Relaxed crystal structures

Ti3TaC2 (R-3m), relaxed in r2SCAN+rVV10:
{"group": "R-3m", "cell": {"a": 6.176, "c": 14.457}, "sites": [["Ti", "18h", 0.1645, 0.8355, 0.0799], ["Ta", "6c", 0, 0, 0.254], ["C", "3a", 0, 0, 0], ["C", "9e", 0.5, 0, 0]]}

Ta2GaC (P63/mmc), relaxed in r2SCAN+rVV10:
{"group": "P6_3/mmc", "cell": {"a": 3.097, "c": 13.543}, "sites": [["Ta", "4f", "1/3", "2/3", 0.5911], ["Ga", "2c", "1/3", "2/3", 0.25], ["C", "2a", 0, 0, 0]]}

Hf2TiC2 (C2/m), relaxed in r2SCAN+rVV10:
{"group": "C2/m", "cell": {"a": 10.268, "b": 4.61, "c": 6.358, "beta": 112.35}, "sites": [["Hf", "4i", 0.0159, 0, 0.2515], ["Hf", "4i", 0.3316, 0, 0.9132], ["Ti", "4i", 0.3466, 0, 0.4049], ["C", "4i", 0.1708, 0, 0.0885], ["C", "4i", 0.4957, 0, 0.7383]]}

Hf2TiC2 (Fddd), relaxed in r2SCAN+rVV10:
{"group": "Fddd", "origin": 1, "cell": {"a": 8.83, "b": 6.498, "c": 19.418}, "sites": [["Hf", "32h", 0.2492, 0.0073, 0.0802], ["Ti", "16f", 0, 0.225, 0], ["C", "16g", 0, 0, 0.0814], ["C", "16g", 0, 0, 0.2502]]}

Ta2GaC (P63/mmc), relaxed in PBEsol:
{"group": "P6_3/mmc", "cell": {"a": 3.093, "c": 13.501}, "sites": [["Ta", "4f", "1/3", "2/3", 0.5906], ["Ga", "2c", "1/3", "2/3", 0.25], ["C", "2a", 0, 0, 0]]}
